Relaxed point defects in HgBeS2 (I-42d)

Each is one defect in a periodic cell, named by the atoms that it adds and removes. Nearby atoms may have rearranged, and its site needn't be the most stable one. Unless it was free, the lattice is the bulk crystal's, which may come from another functional.

S in place of one Be atom (Be11Hg12S25, charge -2), loosely relaxed in r2SCAN:
48
Lattice="2.7405 -8.2216 -5.1142 2.7405 8.2216 -5.1142 8.2216 -2.7405 5.1142" pbc="T T T"
Hg 5.568 -2.652 -7.582
Hg 5.51 2.638 -7.491
S 6.957 -0.887 -6.55
S 4.083 0.949 -6.474
S 4.107 -4.419 -6.448
Hg 8.158 -2.627 -5.267
Be 5.517 -5.386 -5.164
Hg 2.878 2.62 -5.104
Be 5.503 5.435 -5.12
Hg 13.582 -2.587 -4.895
S 4.769 -1.781 -4.162
S 4.558 -6.811 -3.918
S 9.92 -1.325 -3.886
S 6.592 -4.159 -3.832
S 11.92 -4.096 -3.803
S 6.583 1.528 -3.835
S 4.541 4.116 -3.832
S 4.295 -0.072 -3.194
Be 5.578 -8.25 -2.683
Hg 8.334 -5.481 -2.598
Be 5.538 -2.872 -2.595
Be 10.916 -2.644 -2.599
Hg 8.148 0.048 -2.632
Be 10.885 2.664 -2.506
Be 5.637 2.859 -2.537
Hg 2.077 -0.151 -2.373
S 6.895 -7.183 -1.353
S 9.598 -9.132 -1.286
S 4.112 -3.746 -1.329
S 9.6 -3.687 -1.263
S 6.841 -1.78 -1.325
S 4.178 2.022 -1.281
S 6.959 3.87 -1.262
S 9.575 1.67 -1.23
S 1.143 -1.894 -1.043
Hg 5.377 0.081 -0.3
Be 8.185 -8.173 -0.022
Be 8.199 -2.702 -0.035
Be 8.258 2.77 -0.017
Hg 5.545 -5.47 0.056
Hg 10.852 -5.496 0.08
S 3.828 -1.361 1.148
S 9.114 -1.254 1.223
S 7.211 1.388 1.189
S 9.184 -6.87 1.323
S 7.294 -4.09 1.289
Hg 5.549 -2.666 2.503
Be 8.195 0.097 2.509

S in place of one Be atom (Be11Hg12S25, charge -4), loosely relaxed in r2SCAN:
48
Lattice="2.7405 -8.2216 -5.1142 2.7405 8.2216 -5.1142 8.2216 -2.7405 5.1142" pbc="T T T"
Hg 5.536 0.189 -9.976
Hg 5.373 -2.494 -7.591
S 4.566 0.733 -7.578
Hg 5.568 2.805 -7.133
S 4.147 -4.48 -6.39
S 6.993 -0.956 -6.438
Hg 8.231 -2.743 -5.344
Be 5.604 -5.455 -5.069
Be 10.94 -0.013 -5.047
Hg 2.808 -2.917 -4.804
S 3.794 0.95 -4.7
Hg 8.275 2.306 -4.565
S 5.762 1.353 -4.095
S 11.757 -4.283 -3.975
S 9.88 -1.401 -3.89
S 4.744 -6.762 -3.786
S 6.648 -4.137 -3.794
S 4.446 4.343 -3.728
S 4.554 -1.715 -3.634
Hg 7.93 0.132 -2.921
Be 10.922 -2.759 -2.763
Be 5.341 2.81 -2.65
Be 5.618 -8.224 -2.584
Hg 2.751 -0.051 -2.504
Hg 8.358 -5.377 -2.388
Be 5.544 -2.944 -2.433
S 6.853 3.645 -1.401
S 6.979 -7.216 -1.291
S 6.936 -1.772 -1.338
S 4.15 1.808 -1.25
S 9.58 1.8 -1.295
S 9.59 -9.197 -1.186
S 9.769 -3.666 -1.168
S 1.39 -1.679 -1.163
S 4.274 -3.834 -0.978
Hg 5.542 -0.011 -0.151
Hg 10.816 0.188 -0.088
Be 8.117 2.606 -0.059
Be 8.267 -2.681 0.02
Be 2.802 -2.704 0.086
S 7.287 -4.075 1.295
S 3.89 -1.34 1.257
S 7.148 1.328 1.29
S 9.152 -6.856 1.398
S 9.011 -1.337 1.371
Be 8.257 -5.401 2.618
Hg 5.563 -2.74 2.589
Be 8.162 0.018 2.609

S in place of one Be atom (Be11Hg12S25, charge +3, atomic moments summing to 0.7 μB), loosely relaxed in r2SCAN:
48
Lattice="2.7405 -8.2216 -5.1142 2.7405 8.2216 -5.1142 8.2216 -2.7405 5.1142" pbc="T T T"
Hg 5.386 -2.826 -7.675
S 6.797 -0.962 -6.581
S 4.047 -4.487 -6.401
S 5.294 0.455 -6.436
Be 5.458 -5.468 -5.172
Be 5.448 5.504 -5.09
Hg 8.184 -2.834 -4.852
S 4.993 0.747 -4.498
S 4.473 -6.842 -3.929
S 11.942 -4.118 -3.862
S 6.396 -4.125 -3.804
S 9.921 -1.343 -3.842
S 4.493 4.136 -3.81
S 4.234 -1.571 -3.639
S 6.64 1.57 -3.607
Hg 2.93 -5.202 -2.864
Be 10.621 -2.982 -2.855
Be 5.504 -8.172 -2.668
Hg 8.194 -5.542 -2.617
Be 5.444 -2.782 -2.468
Be 10.946 2.746 -2.547
Be 5.458 2.883 -2.421
Hg 8.309 -0.124 -2.263
Hg 2.608 -0.033 -2.342
S 9.551 -9.195 -1.311
S 6.817 -7.242 -1.295
S 9.568 -3.711 -1.293
S 4.082 1.778 -1.302
S 9.523 1.794 -1.304
S 4.101 -3.76 -1.188
S 1.277 -1.795 -1.19
S 6.798 -1.755 -1.236
S 6.825 3.863 -1.228
Hg 10.876 -10.915 -0.064
Hg 10.838 -5.516 -0.104
Hg 5.672 -5.389 -0.136
Be 8.203 -8.232 -0.046
Be 8.201 -2.727 -0.002
Hg 5.432 0.046 0.009
Be 8.16 2.773 -0.02
Hg 10.755 0.269 0.326
S 7.208 1.381 1.246
S 9.141 -6.898 1.307
S 7.258 -4.076 1.311
S 3.723 -1.357 1.259
S 9.222 -1.38 1.29
Hg 5.471 -2.714 2.519
Be 8.169 -0.002 2.532

S in place of one Be atom (Be11Hg12S25, charge +1, atomic moments summing to 0.7 μB), loosely relaxed in r2SCAN:
48
Lattice="2.7405 -8.2216 -5.1142 2.7405 8.2216 -5.1142 8.2216 -2.7405 5.1142" pbc="T T T"
Be 8.229 -0.072 -7.716
Hg 5.535 -2.644 -7.605
S 3.978 1.209 -6.676
S 6.846 -0.904 -6.453
S 4.14 -4.443 -6.39
Hg 8.127 -2.656 -5.31
Be 5.486 -5.438 -5.074
Be 5.474 5.432 -5.083
Hg 13.618 -2.721 -4.992
S 4.748 0.387 -4.372
S 9.956 -1.415 -3.957
S 4.517 -6.866 -3.869
S 11.917 -4.153 -3.843
S 6.518 -4.083 -3.823
S 4.462 4.083 -3.83
S 6.44 1.317 -3.671
S 4.315 -1.492 -3.47
Hg 2.84 -5.404 -2.697
Be 10.906 -2.755 -2.652
Hg 8.271 -5.448 -2.615
Be 5.603 -2.825 -2.452
Hg 8.404 -0.166 -2.457
Be 5.42 2.787 -2.492
Hg 8.224 5.493 -2.531
Hg 2.445 0.141 -2.15
S 9.614 -9.207 -1.287
S 6.894 -7.261 -1.342
S 9.608 -3.703 -1.266
S 9.522 1.775 -1.345
S 6.824 3.754 -1.28
S 4.142 -3.778 -1.238
S 1.297 -1.817 -1.192
S 6.895 -1.742 -1.22
S 4.097 1.774 -1.209
Hg 5.663 -5.476 -0.19
Hg 10.919 -5.497 -0.125
Be 8.246 -8.22 -0.025
Be 8.252 -2.737 0.048
Hg 5.484 0.002 0.048
Hg 10.908 0.092 -0.016
Be 8.18 2.744 -0.026
S 3.758 -1.401 1.239
S 9.207 -6.832 1.257
S 7.229 -4.098 1.298
S 9.238 -1.332 1.293
S 7.236 1.369 1.266
Be 8.21 -5.486 2.538
Be 8.232 0.025 2.562

S in place of one Be atom (Be11Hg12S25, charge -1, atomic moments summing to 0.7 μB), loosely relaxed in r2SCAN:
48
Lattice="2.7405 -8.2216 -5.1142 2.7405 8.2216 -5.1142 8.2216 -2.7405 5.1142" pbc="T T T"
Hg 5.405 0.069 -10.058
Hg 5.559 -2.649 -7.6
Hg 5.486 2.625 -7.532
S 6.911 -0.902 -6.483
S 4.106 -4.432 -6.437
S 4.066 0.949 -6.443
Hg 2.851 2.736 -5.279
Hg 8.15 -2.634 -5.245
Be 5.482 -5.41 -5.108
Be 10.94 0.019 -5.108
S 4.733 -1.899 -4.135
S 4.53 -6.83 -3.872
S 9.915 -1.342 -3.873
S 4.501 4.143 -3.86
S 6.609 -4.203 -3.814
S 11.919 -4.095 -3.813
S 6.522 1.504 -3.788
S 4.52 -0.141 -3.303
Be 5.539 -8.261 -2.623
Hg 8.304 -5.542 -2.562
Be 10.924 -2.651 -2.594
Hg 8.188 0.051 -2.616
Be 5.584 -2.937 -2.54
Be 10.948 2.743 -2.549
Be 5.541 2.857 -2.538
Hg 2.189 0.195 -2.358
S 9.607 -9.16 -1.276
S 6.873 -7.214 -1.295
S 4.124 -3.78 -1.299
S 9.571 -3.684 -1.286
S 6.848 -1.768 -1.318
S 9.59 1.777 -1.273
S 4.094 1.924 -1.259
S 6.889 3.834 -1.261
S 1.331 -1.77 -1.202
Hg 5.427 0.066 -0.186
Hg 10.766 -5.523 -0.069
Hg 5.533 -5.478 0.034
Be 2.793 -2.754 -0.003
Be 8.192 -2.706 -0.027
Be 8.234 2.789 -0.018
S 3.818 -1.355 1.199
S 9.123 -1.208 1.164
S 7.216 1.391 1.199
S 9.197 -6.876 1.328
S 7.271 -4.073 1.29
Be 8.189 0.08 2.516
Hg 5.519 -2.682 2.554

S in place of one Be atom (Be11Hg12S25, charge -3, atomic moments summing to 0.7 μB), loosely relaxed in r2SCAN:
48
Lattice="2.7405 -8.2216 -5.1142 2.7405 8.2216 -5.1142 8.2216 -2.7405 5.1142" pbc="T T T"
Hg 5.515 0.032 -9.959
Hg 5.43 -2.548 -7.5
Hg 5.517 2.929 -7.388
S 4.495 0.738 -7.221
S 4.129 -4.478 -6.369
S 7.012 -0.98 -6.394
Hg 8.248 -2.786 -5.297
Be 5.543 -5.486 -5.082
Be 10.945 -0.027 -5.081
Be 5.543 5.49 -5.045
Hg 2.797 -2.797 -4.886
S 3.829 1.008 -4.854
Hg 8.269 2.363 -4.62
S 5.888 1.351 -4.104
S 11.843 -4.23 -3.945
S 9.905 -1.39 -3.877
S 4.616 -6.813 -3.8
S 6.572 -4.157 -3.795
S 4.45 4.313 -3.728
S 4.53 -1.655 -3.608
Hg 7.955 0.133 -2.928
Be 10.925 -2.748 -2.734
Be 5.363 2.786 -2.653
Be 5.59 -8.251 -2.573
Hg 2.778 -0.058 -2.52
Hg 8.318 -5.399 -2.427
Be 5.519 -2.921 -2.409
S 6.86 3.65 -1.387
S 6.957 -7.221 -1.3
S 6.939 -1.761 -1.321
S 4.127 1.784 -1.265
S 9.564 1.812 -1.328
S 9.617 -9.228 -1.163
S 9.73 -3.679 -1.2
S 1.404 -1.729 -1.188
S 4.255 -3.857 -1.008
Hg 5.564 0.002 -0.113
Be 8.164 2.657 -0.063
Be 8.268 -2.684 0.026
Hg 10.779 0.261 -0.037
S 3.874 -1.342 1.247
S 9.171 -6.846 1.346
S 7.284 -4.078 1.293
S 7.207 1.351 1.296
S 9.081 -1.365 1.403
Be 8.261 -5.405 2.609
Hg 5.555 -2.724 2.589
Be 8.18 -0.001 2.628

Hg in place of one S atom (Be12Hg13S23, charge +2), relaxed in r2SCAN:
48
Lattice="2.7405 -8.2216 -5.1142 2.7405 8.2216 -5.1142 8.2216 -2.7405 5.1142" pbc="T T T"
Hg 5.504 -2.724 -7.768
Be 8.441 -0.336 -7.354
Hg 5.201 2.92 -7.359
S 4.092 -4.448 -6.419
S 6.844 -1.06 -6.353
S 4.103 0.957 -6.37
Be 5.711 -5.14 -5.435
Hg 2.752 -2.68 -5.111
Be 5.499 -0.005 -5.091
Be 10.976 0.009 -5.082
Be 5.465 5.494 -5.093
Hg 8.295 -2.776 -5.043
Hg 8.209 2.725 -5.049
S 4.494 4.101 -3.854
Hg 4.435 -6.835 -3.807
S 6.462 -4.136 -3.831
S 11.923 -4.144 -3.81
S 4.486 -1.361 -3.836
S 9.99 -1.354 -3.82
S 6.487 1.36 -3.835
Hg 8.265 -5.494 -2.572
Be 5.456 -2.731 -2.58
Be 10.943 -2.742 -2.558
Hg 2.748 0.028 -2.61
Be 5.511 2.744 -2.582
Hg 8.228 -0.003 -2.531
S 9.584 -9.184 -1.293
S 6.872 -7.222 -1.255
S 4.11 -3.73 -1.266
S 9.576 -3.736 -1.299
S 6.836 -1.758 -1.305
S 1.385 -1.71 -1.283
S 4.139 1.746 -1.307
S 9.6 1.755 -1.291
S 6.863 3.749 -1.293
Hg 10.687 5.311 -0.272
Be 8.207 -2.746 -0.036
Hg 5.549 0.001 -0.009
Hg 10.905 0.009 0.044
Be 8.216 2.722 -0.022
S 9.223 -6.799 1.246
S 7.224 -4.109 1.253
S 9.199 -1.387 1.268
S 3.727 -1.327 1.262
S 7.236 1.364 1.269
Be 8.21 -5.466 2.542
Hg 5.478 -2.755 2.497
Be 8.236 -0.01 2.529

Hg in place of one S atom (Be12Hg13S23, charge -2), loosely relaxed in r2SCAN:
48
Lattice="2.7405 -8.2216 -5.1142 2.7405 8.2216 -5.1142 8.2216 -2.7405 5.1142" pbc="T T T"
Hg 5.35 0.06 -9.793
Hg 5.466 -2.693 -7.887
Be 8.388 -0.327 -7.327
S 4.128 -4.424 -6.458
S 3.987 0.846 -6.353
S 6.804 -1.103 -6.35
Be 5.758 -5.226 -5.453
Be 5.405 -0.031 -5.117
Hg 8.297 -2.784 -5.005
Hg 2.745 -2.854 -4.86
Hg 5.099 -7.189 -4.413
S 6.539 1.358 -3.963
S 4.476 4.128 -3.988
S 6.484 -4.082 -3.854
S 11.667 -4.294 -3.755
S 9.998 -1.394 -3.805
S 4.452 -1.326 -3.791
Be 5.609 2.824 -2.797
Hg 3.321 -5.985 -2.594
Be 5.485 -2.641 -2.552
Hg 8.214 0.02 -2.555
Hg 8.211 -5.497 -2.517
Be 10.852 -2.858 -2.474
Hg 2.6 0.074 -2.392
S 4.287 1.893 -1.582
S 1.339 -1.798 -1.367
S 6.886 3.793 -1.4
S 9.569 -9.1 -1.335
S 4.148 -3.539 -1.283
S 6.849 -1.671 -1.272
S 9.577 1.747 -1.301
S 6.84 -7.257 -1.196
S 9.513 -3.818 -1.192
Hg 5.404 -5.375 -0.211
Be 2.693 -2.709 -0.109
Hg 10.99 -0.059 -0.128
Be 8.118 2.693 -0.081
Be 8.278 -8.209 0.032
Be 8.181 -2.738 0.011
Hg 5.309 0.017 0.037
S 7.223 -4.162 1.22
S 9.176 -1.327 1.242
S 7.117 1.349 1.193
S 9.25 -6.975 1.363
S 3.687 -1.491 1.388
Be 8.256 -5.545 2.483
Be 8.194 0.037 2.504
Hg 5.723 -2.737 2.648

Hg in place of one S atom (Be12Hg13S23, charge -4), loosely relaxed in r2SCAN:
48
Lattice="2.7405 -8.2216 -5.1142 2.7405 8.2216 -5.1142 8.2216 -2.7405 5.1142" pbc="T T T"
Hg 5.497 -2.716 -7.971
Hg 6.27 2.069 -7.548
Be 8.374 -0.33 -7.168
S 3.914 -4.283 -6.48
S 3.96 0.812 -6.355
S 6.729 -1.099 -6.272
Be 5.558 -4.909 -5.473
Hg 7.912 2.79 -5.329
Hg 8.334 -2.794 -5.077
Be 5.324 -0.051 -5.06
Be 11.076 -0.045 -4.965
Hg 3.016 -7.806 -4.782
Hg 5.722 -7.085 -4.225
S 4.508 4.148 -4.101
S 11.878 -4.134 -3.909
S 6.427 -3.945 -3.877
S 10.015 -1.454 -3.77
S 4.382 -1.388 -3.838
S 6.402 1.314 -3.78
Hg 8.052 -5.787 -2.762
Be 5.524 2.889 -2.684
Be 11.002 2.655 -2.578
Be 10.895 -2.948 -2.501
Be 5.509 -2.586 -2.543
Hg 8.266 0.04 -2.505
Hg 2.819 0.019 -2.272
S 3.83 2.401 -1.757
S 7.089 -1.848 -1.395
S 6.913 3.764 -1.359
S 9.547 -9.137 -1.343
S 9.48 -3.984 -1.34
S 1.242 -1.716 -1.289
S 9.6 1.738 -1.266
S 4.177 -3.365 -1.21
S 6.85 -7.305 -0.96
Hg 5.14 -0.167 -0.536
Be 2.681 -2.589 -0.08
Be 8.266 -2.862 -0.039
Hg 10.961 -0.132 -0.008
Be 8.173 2.704 -0.015
Hg 10.766 -5.559 0.181
S 7.16 1.272 1.094
S 7.215 -4.254 1.179
S 9.186 -1.453 1.285
S 9.31 -7.047 1.525
S 3.567 -1.602 1.652
Hg 5.719 -2.707 2.438
Be 8.144 0.018 2.45

Hg in place of one S atom (Be12Hg13S23, charge +1, atomic moments summing to 0.6 μB), relaxed in r2SCAN:
48
Lattice="2.7405 -8.2216 -5.1142 2.7405 8.2216 -5.1142 8.2216 -2.7405 5.1142" pbc="T T T"
Hg 5.469 -2.678 -7.824
Be 8.438 -0.311 -7.373
Hg 5.2 2.927 -7.381
S 4.092 -4.456 -6.434
S 6.844 -1.052 -6.369
S 4.1 0.95 -6.389
Be 5.704 -5.144 -5.423
Hg 2.775 -2.687 -5.118
Hg 13.657 -2.73 -5.059
Be 5.493 -0.007 -5.1
Hg 8.217 2.72 -5.085
Be 5.452 5.475 -5.135
Hg 8.311 -2.754 -5.043
S 6.493 -4.103 -3.856
S 4.477 4.1 -3.862
S 11.848 -4.17 -3.834
S 4.476 -1.343 -3.828
S 10.006 -1.345 -3.822
S 6.48 1.36 -3.847
Hg 4.563 -6.722 -3.695
Hg 8.273 -5.504 -2.574
Be 10.935 -2.767 -2.572
Be 5.463 -2.722 -2.595
Be 5.491 2.737 -2.596
Hg 2.667 -0.021 -2.507
Hg 8.224 -0.004 -2.539
S 9.555 -9.184 -1.343
S 4.133 -3.734 -1.269
S 9.566 -3.737 -1.293
S 1.367 -1.801 -1.31
S 6.834 -1.755 -1.309
S 4.121 1.739 -1.317
S 9.593 1.74 -1.304
S 6.845 3.744 -1.322
S 6.885 -7.229 -1.245
Be 8.192 2.717 -0.052
Be 8.265 -8.233 -0.007
Be 8.197 -2.754 -0.029
Hg 5.501 -0.03 0.019
Hg 10.899 -0.01 0.047
S 9.224 -6.814 1.217
S 7.219 -4.119 1.248
S 7.213 1.349 1.229
S 3.701 -1.352 1.259
S 9.193 -1.393 1.264
Be 8.21 -5.484 2.524
Be 8.202 -0.017 2.519
Hg 5.521 -2.748 2.56

Hg in place of one S atom (Be12Hg13S23, charge -1, atomic moments summing to 0.6 μB), loosely relaxed in r2SCAN:
48
Lattice="2.7405 -8.2216 -5.1142 2.7405 8.2216 -5.1142 8.2216 -2.7405 5.1142" pbc="T T T"
Hg 5.42 0.187 -9.815
Hg 5.469 -2.725 -7.884
Hg 5.536 2.38 -7.931
Be 8.48 -0.415 -7.377
S 4.134 -4.464 -6.438
S 6.828 -1.075 -6.419
S 3.992 0.845 -6.286
Be 5.803 -5.173 -5.454
Be 5.454 -0.036 -5.107
Hg 2.754 -2.788 -4.995
Hg 8.347 -2.697 -5.045
Hg 5.126 -6.915 -4.023
S 6.561 -4.034 -3.895
S 6.543 1.336 -3.92
S 4.501 4.089 -3.94
S 11.766 -4.237 -3.785
S 4.476 -1.358 -3.804
S 10.041 -1.363 -3.787
Be 5.58 2.753 -2.719
Be 5.473 -2.719 -2.575
Hg 8.219 -5.532 -2.545
Be 10.897 -2.848 -2.483
Hg 2.622 -0.02 -2.49
Hg 8.229 -0.014 -2.535
S 4.221 1.79 -1.499
S 4.072 -3.721 -1.401
S 6.866 3.757 -1.356
S 9.551 -9.13 -1.336
S 1.315 -1.737 -1.256
S 6.832 -1.734 -1.288
S 9.58 1.74 -1.283
S 6.836 -7.271 -1.214
S 9.51 -3.804 -1.24
Hg 5.396 -5.396 -0.149
Be 2.721 -2.77 -0.113
Hg 10.966 -0.045 -0.074
Be 8.269 -8.187 0.023
Be 8.178 -2.753 -0.001
Hg 5.385 -0.003 0.004
Be 8.149 2.702 -0.046
S 7.202 -4.151 1.228
S 7.159 1.333 1.212
S 9.191 -6.83 1.294
S 3.768 -1.512 1.292
S 9.179 -1.365 1.251
Be 8.218 -5.479 2.545
Be 8.196 -0.004 2.517
Hg 5.667 -2.762 2.641

Hg in place of one S atom (Be12Hg13S23, charge -3, atomic moments summing to 0.7 μB), loosely relaxed in r2SCAN:
48
Lattice="2.7405 -8.2216 -5.1142 2.7405 8.2216 -5.1142 8.2216 -2.7405 5.1142" pbc="T T T"
Hg 5.466 -2.701 -7.908
Be 8.329 -0.352 -7.161
S 4.03 -4.374 -6.469
S 3.984 0.84 -6.361
S 6.719 -1.122 -6.236
Be 5.631 -5.15 -5.468
Be 5.339 -0.032 -5.061
Hg 8.305 -2.83 -5.026
Be 11.05 0.002 -5.016
Hg 2.646 -2.845 -4.935
Hg 2.835 -7.878 -4.744
Hg 5.53 -7.26 -4.314
S 4.438 4.141 -4.064
S 11.833 -4.157 -3.873
S 6.431 -4.083 -3.859
S 6.463 1.357 -3.878
S 4.406 -1.357 -3.783
S 9.998 -1.415 -3.798
Be 5.541 2.886 -2.774
Hg 8.149 -5.639 -2.643
Hg 3.541 -6.126 -2.476
Be 10.892 -2.887 -2.507
Be 5.482 -2.64 -2.543
Hg 8.236 0.054 -2.55
Hg 2.681 0.054 -2.41
S 4.039 2.115 -1.709
S 9.539 -9.093 -1.363
S 7.006 -1.799 -1.393
S 6.893 3.778 -1.39
S 9.523 -3.903 -1.276
S 1.288 -1.708 -1.322
S 9.588 1.758 -1.296
S 4.137 -3.429 -1.223
S 6.84 -7.268 -1.077
Hg 5.297 -5.375 -0.197
Hg 5.297 -0.101 -0.219
Be 2.656 -2.629 -0.067
Hg 10.963 -0.1 -0.094
Be 8.167 2.731 -0.052
Be 8.231 -2.805 -0.039
S 7.229 -4.194 1.199
S 9.156 -1.375 1.23
S 7.177 1.366 1.162
S 9.298 -7.013 1.462
S 3.516 -1.626 1.646
Be 8.272 -5.544 2.511
Hg 5.705 -2.697 2.51
Be 8.165 0.045 2.464

Hg in place of one S atom (Be12Hg13S23, charge -5, atomic moments summing to 0.7 μB), loosely relaxed in r2SCAN:
48
Lattice="2.7405 -8.2216 -5.1142 2.7405 8.2216 -5.1142 8.2216 -2.7405 5.1142" pbc="T T T"
Hg 5.535 -2.679 -8.057
Be 8.37 -0.551 -7.023
S 3.838 -4.266 -6.579
S 4.045 0.833 -6.435
S 6.654 -1.193 -6.267
S 9.355 0.693 -5.797
Be 5.491 -4.71 -5.599
Be 5.316 -0.043 -5.082
Be 11.051 -0.094 -4.966
Hg 8.361 -2.982 -4.869
Hg 2.999 -7.688 -4.795
S 4.481 4.109 -4.141
Hg 5.765 -6.974 -4.019
S 11.89 -4.172 -3.972
S 6.221 -3.826 -3.965
S 4.303 -1.257 -3.789
S 6.363 1.357 -3.816
S 10.08 -1.556 -3.734
Hg 8.041 -5.895 -2.674
Be 5.507 2.911 -2.699
Be 5.461 -2.497 -2.571
Hg 8.234 0.059 -2.599
Hg 3.44 -5.949 -2.494
Be 10.965 -3.001 -2.501
Hg 2.852 0.072 -2.078
S 3.889 2.455 -1.638
S 9.494 -9.073 -1.427
S 7.104 -1.844 -1.44
S 9.66 1.724 -1.352
S 6.941 3.745 -1.379
S 9.562 -3.954 -1.309
S 1.212 -1.71 -1.255
S 4.228 -3.244 -1.131
Hg 5.168 -0.115 -0.406
Hg 5.217 -5.412 -0.324
Be 8.316 -2.85 -0.083
Hg 10.9 -0.192 -0.074
Be 8.218 2.641 -0.078
Be 2.648 -2.588 -0.048
Hg 10.821 -5.531 0.233
S 7.264 1.162 0.908
S 7.262 -4.265 1.129
S 9.243 -1.504 1.314
S 9.335 -7.078 1.502
S 3.585 -1.625 1.685
Be 8.139 0.008 2.344
Be 8.316 -5.568 2.508
Hg 5.762 -2.779 2.451

Be in place of one S atom (Be13Hg12S23, charge +2), relaxed in r2SCAN:
48
Lattice="2.7405 -8.2216 -5.1142 2.7405 8.2216 -5.1142 8.2216 -2.7405 5.1142" pbc="T T T"
Hg 5.361 -2.648 -8.108
Be 8.194 -0.376 -7.57
Hg 5.215 2.83 -7.345
S 4.042 -4.412 -6.595
S 6.747 -1.193 -6.391
S 4.065 0.892 -6.418
Be 5.633 -5.146 -5.678
Hg 8.469 -2.669 -5.356
Hg 2.766 -2.754 -5.16
Be 5.376 5.47 -5.156
Be 5.446 -0.07 -5.131
Hg 8.138 2.768 -4.862
Be 11.31 -0.211 -4.821
Hg 3.742 -7.383 -4.432
S 11.901 -4.003 -4.04
S 6.216 -4.37 -3.88
S 4.412 -1.377 -3.852
S 6.433 1.296 -3.868
S 4.429 4.054 -3.893
S 9.932 -1.319 -3.806
Be 5.478 -6.104 -3.13
Hg 8.501 -5.416 -2.718
Be 10.932 -2.816 -2.655
Be 5.34 -2.779 -2.629
Be 5.414 2.674 -2.638
Hg 2.543 -0.182 -2.55
Be 10.929 2.79 -2.47
Hg 8.139 -0.008 -2.424
Hg 8.406 5.47 -2.345
S 6.473 -7.013 -1.69
S 6.75 -1.83 -1.367
S 4.038 1.657 -1.407
S 4.048 -3.763 -1.291
S 9.557 -3.725 -1.302
S 9.577 1.702 -1.288
S 6.818 3.649 -1.35
S 9.728 -9.267 -1.135
S 1.197 -1.641 -1.078
Be 8.119 -2.772 -0.068
Hg 5.352 -0.112 -0.002
Be 8.219 2.72 -0.03
Hg 10.875 -0.089 0.088
S 7.168 1.24 1.138
S 9.127 -1.444 1.235
S 9.219 -6.779 1.271
S 7.197 -4.138 1.263
S 3.725 -1.515 1.307
Be 8.148 -0.061 2.512

Be in place of one S atom (Be13Hg12S23, charge +4), loosely relaxed in r2SCAN:
48
Lattice="2.7405 -8.2216 -5.1142 2.7405 8.2216 -5.1142 8.2216 -2.7405 5.1142" pbc="T T T"
Hg 5.438 -2.838 -7.807
Be 8.267 -0.322 -7.523
Hg 5.161 2.877 -7.404
S 4.124 0.923 -6.459
S 4.022 -4.526 -6.422
S 6.803 -1.135 -6.414
Be 5.683 -5.139 -5.514
Hg 8.466 -2.672 -5.303
Hg 2.8 -2.688 -5.167
Be 5.49 -0.037 -5.165
Be 5.317 5.495 -5.014
Be 11.287 -0.228 -4.822
Hg 8.256 2.59 -4.581
S 6.428 -4.132 -3.901
S 4.433 -1.311 -3.892
S 4.463 4.016 -3.89
S 11.899 -4.199 -3.838
S 9.967 -1.356 -3.795
S 6.427 1.266 -3.813
Be 5.438 -2.642 -2.715
Hg 8.52 -5.562 -2.567
Be 10.936 -2.787 -2.6
Hg 2.697 0.024 -2.627
Be 5.448 2.675 -2.584
Be 10.949 2.71 -2.562
Hg 8.124 5.44 -2.635
Be 5.552 -5.129 -2.362
Hg 8.197 -0.052 -2.399
S 6.386 -6.838 -1.724
S 4.222 -3.873 -1.423
S 9.532 -9.232 -1.308
S 9.564 -3.737 -1.312
S 1.394 -1.76 -1.311
S 6.774 -1.796 -1.329
S 4.075 1.707 -1.32
S 9.612 1.705 -1.296
S 6.837 3.654 -1.31
Hg 10.645 5.213 -0.334
Be 8.161 -2.771 -0.08
Hg 5.453 -0.028 -0.07
Hg 10.887 -0.104 0.014
Be 8.217 2.655 -0.034
S 9.219 -6.777 1.191
S 3.676 -1.365 1.213
S 9.153 -1.444 1.236
S 7.23 1.241 1.186
S 7.225 -4.104 1.282
Be 8.21 -0.076 2.502

Be in place of one S atom (Be13Hg12S23, charge -2), loosely relaxed in r2SCAN:
48
Lattice="2.7405 -8.2216 -5.1142 2.7405 8.2216 -5.1142 8.2216 -2.7405 5.1142" pbc="T T T"
Hg 5.523 -2.34 -8.001
Hg 6.305 1.903 -7.411
Be 8.132 -0.024 -7.096
S 4.109 -4.233 -6.731
S 4.094 0.93 -6.339
S 6.786 -1.161 -6.071
Be 5.457 -5.292 -5.62
Hg 3.361 -6.848 -5.292
Hg 2.792 2.764 -5.149
Be 5.359 -0.076 -4.978
Be 11.058 0.013 -5
Hg 8.212 -2.936 -4.826
S 11.992 -3.911 -4.08
Be 5.082 -7.033 -3.908
S 6.229 -4.416 -3.86
S 4.379 -1.441 -3.766
S 9.957 -1.388 -3.785
S 6.432 1.393 -3.822
S 4.49 4.223 -3.845
Be 5.37 -2.842 -2.568
Be 11.009 -2.81 -2.611
Be 5.437 2.766 -2.575
Hg 8.236 -5.672 -2.545
Hg 8.188 0.058 -2.488
Hg 2.66 0.008 -2.426
S 6.966 -1.94 -1.522
S 9.538 -9.087 -1.369
S 9.673 -3.885 -1.361
S 1.198 -1.666 -1.29
S 4.135 1.742 -1.336
S 9.606 1.766 -1.325
S 6.826 3.801 -1.322
S 4.006 -3.675 -1.23
S 6.845 -7.178 -1
Be 8.311 -2.856 -0.131
Be 2.536 -2.659 -0.143
Be 8.252 2.825 -0.062
Hg 10.885 -5.666 0.128
Hg 5.442 -5.238 0.17
Hg 5.689 -0.873 0.549
S 7.129 1.379 1.04
S 7.434 -4.201 1.216
S 9.191 -1.352 1.16
S 2.967 -0.654 1.25
S 9.398 -7.09 1.49
Hg 5.301 -2.739 2.374
Be 8.146 0.123 2.372
Be 8.358 -5.569 2.479
